Relaxed structures: Ge0.875Sn0.125/Si0.40625Ge0.59375 on Ge(001)

Each layer is strained to the substrate's lattice, and an alloy is one quasirandom cell.

A superlattice of the two layers (Ge72Si19Sn5), relaxed in r2SCAN:
96
Lattice="7.9903 0 0 0 7.9903 0 0 0 34.0241" pbc="T T T"
Ge 4.013 4.018 0.741
Ge 7.974 4.019 0.724
Ge 4.011 7.963 0.784
Ge 7.981 7.962 0.756
Ge 1.986 4.02 2.115
Ge 6.006 4.012 2.19
Ge 1.986 7.962 2.174
Ge 6.011 7.966 2.211
Ge 1.919 2.024 3.49
Ge 6.077 1.998 3.587
Ge 2.008 5.959 3.61
Ge 5.988 5.984 3.668
Ge 0.052 2.019 5.034
Ge 0.028 5.968 5.045
Sn 3.951 2.013 5.057
Ge 3.972 5.96 5.1
Ge 0.105 7.982 6.418
Ge 0.028 4.002 6.51
Ge 3.872 7.91 6.544
Ge 3.978 4.055 6.636
Sn 6.021 0.052 7.941
Ge 1.964 4.025 8.038
Ge 6.035 3.966 7.957
Ge 1.949 7.951 8.027
Ge 1.914 1.994 9.411
Ge 6.09 2.095 9.485
Ge 1.971 5.987 9.533
Sn 5.993 5.92 9.623
Ge 0.028 2.022 10.973
Sn 3.981 2.02 10.976
Ge 0.104 5.979 11.075
Ge 3.873 5.97 11.089
Ge 0.024 0.007 12.425
Ge 0.046 3.996 12.468
Ge 3.971 7.929 12.522
Ge 3.949 4.054 12.579
Ge 6.028 4.028 13.897
Ge 1.968 7.984 13.922
Ge 6.021 7.957 13.869
Ge 1.959 4.003 13.982
Ge 1.913 1.981 15.325
Ge 6.075 1.984 15.254
Ge 1.977 6.01 15.395
Ge 6.014 6.007 15.366
Sn 4.011 1.99 16.809
Ge 7.973 1.958 16.79
Ge 4.004 6.005 16.811
Ge 7.982 6.031 16.82
Si 0.01 0 18.216
Ge 7.977 3.993 18.186
Si 4.008 4.087 18.251
Si 3.984 7.901 18.279
Ge 6.004 0 19.609
Ge 2.012 4.016 19.584
Ge 5.977 3.997 19.626
Si 1.987 7.971 19.557
Ge 2.004 1.961 20.941
Si 5.988 1.994 20.972
Ge 2.002 6.031 20.992
Ge 5.989 5.998 21.052
Ge 4.019 1.983 22.35
Ge 7.967 1.988 22.353
Ge 0.019 6.002 22.429
Si 3.978 6.006 22.377
Ge 3.965 4.017 23.741
Ge 7.988 0.015 23.829
Ge 0.03 3.979 23.797
Ge 3.997 7.966 23.774
Si 2.018 0.03 25.157
Si 2.014 3.965 25.159
Ge 5.977 4.023 25.165
Si 5.973 7.965 25.163
Si 2.038 1.994 26.492
Ge 5.956 1.964 26.524
Ge 2.03 5.996 26.494
Si 5.962 6.028 26.525
Ge 0.039 1.963 27.865
Si 3.96 1.99 27.883
Si 4.015 6.001 27.888
Ge 7.97 6.028 27.872
Si 3.965 0.007 29.211
Si 3.998 3.989 29.186
Ge 7.989 3.995 29.244
Si 0.032 0.001 29.267
Ge 5.976 0.035 30.576
Ge 2.045 4.003 30.594
Ge 5.947 3.961 30.609
Si 2.016 7.983 30.578
Ge 2.012 1.965 31.971
Si 5.982 1.986 31.989
Ge 2.048 6.026 31.991
Ge 5.945 6.005 31.979
Ge 7.982 6 33.333
Ge 4.026 1.979 33.385
Ge 7.964 1.986 33.363
Si 4.007 6.007 33.402
